Relaxed structures: Pm-3m TiRe(110) on Fm-3m Cu(110)

2 cells of TiRe(110) on 3 of Cu(110), with [1-10] along [1-1-2]; the film is strained by −0.2% and −0.2% in the plane and +0.4% along its normal. The learned potential PET-MAD placed the film on the substrate, for up to three pairs of terminations. DFT then relaxed up to 6 Å on each side of the interface, with the rest of the substrate held and the rest of the film rigid, and the same atoms of each slab alone.

The interface (30 Cu, 12 Re and 12 Ti atoms), relaxed in r2SCAN+rVV10:
54
Lattice="2.5239 3.5694 0 -5.0479 3.5694 0 0 0 38.4" pbc="T T F"
Cu -1.258 1.783 7.211
Cu -3.782 5.352 7.211
Cu -1.258 5.352 7.211
Cu -5.044 3.568 8.346
Cu -2.52 3.568 8.346
Cu 0.004 3.568 8.346
Cu -1.257 1.785 9.643
Cu -3.781 5.354 9.643
Cu -1.257 5.354 9.643
Cu -5.046 3.569 10.878
Cu -2.523 3.569 10.878
Cu 0.001 3.569 10.878
Cu -1.262 1.785 12.117
Cu 1.262 1.785 12.117
Cu -1.262 5.354 12.117
Cu -0.002 0.003 13.37
Cu -2.526 3.569 13.366
Cu -0.001 3.564 13.37
Cu -1.268 1.785 14.636
Cu -3.787 5.35 14.639
Cu -1.266 5.351 14.618
Cu -2.531 3.565 15.864
Cu -0.001 3.572 15.869
Cu 2.516 3.562 15.867
Cu -1.272 5.348 17.125
Cu -1.227 1.792 17.172
Cu 1.22 1.771 17.183
Cu -2.53 3.553 18.316
Cu -0.018 3.68 18.33
Cu -2.517 7.034 18.325
Re -1.276 5.314 20.118
Ti -1.313 2.547 20.346
Re 1.255 3.515 20.445
Ti -3.752 4.487 20.371
Re -0.012 1.734 22.516
Re -2.532 3.518 22.476
Ti -0.037 4.41 22.52
Ti -2.507 6.197 22.528
Ti -1.279 2.625 24.707
Re 1.251 3.518 24.721
Ti -3.789 4.41 24.709
Re -1.271 5.302 24.71
Re -0.009 1.732 26.893
Re -2.533 3.517 26.893
Ti -0.011 4.41 26.901
Ti -2.535 6.195 26.901
Ti -1.272 2.624 29.055
Re 1.253 3.516 29.115
Ti -3.796 4.409 29.055
Re -1.27 5.3 29.115
Re -0.008 1.729 31.177
Re -2.532 3.514 31.177
Ti -0.006 4.409 31.255
Ti -2.53 6.194 31.255

The strained slab of Pm-3m TiRe(110) alone (12 Re and 12 Ti atoms), relaxed in r2SCAN+rVV10:
24
Lattice="2.5239 3.5694 0 -5.0479 3.5694 0 0 0 24" pbc="T T F"
Re 1.246 3.505 6.538
Re -1.277 5.289 6.538
Ti -1.278 2.612 6.574
Ti -3.802 4.396 6.573
Re -0.016 1.719 8.701
Re -2.54 3.504 8.701
Ti -0.016 4.396 8.713
Ti -2.54 6.181 8.712
Ti -1.278 2.611 10.905
Re 1.246 3.504 10.908
Ti -3.802 4.396 10.905
Re -1.278 5.289 10.908
Re -0.015 1.719 13.089
Re -2.539 3.504 13.089
Ti -0.017 4.397 13.097
Ti -2.541 6.182 13.097
Ti -1.278 2.611 15.251
Re 1.247 3.503 15.311
Ti -3.802 4.396 15.251
Re -1.277 5.287 15.311
Re -0.014 1.716 17.373
Re -2.538 3.501 17.373
Ti -0.012 4.396 17.451
Ti -2.536 6.181 17.451
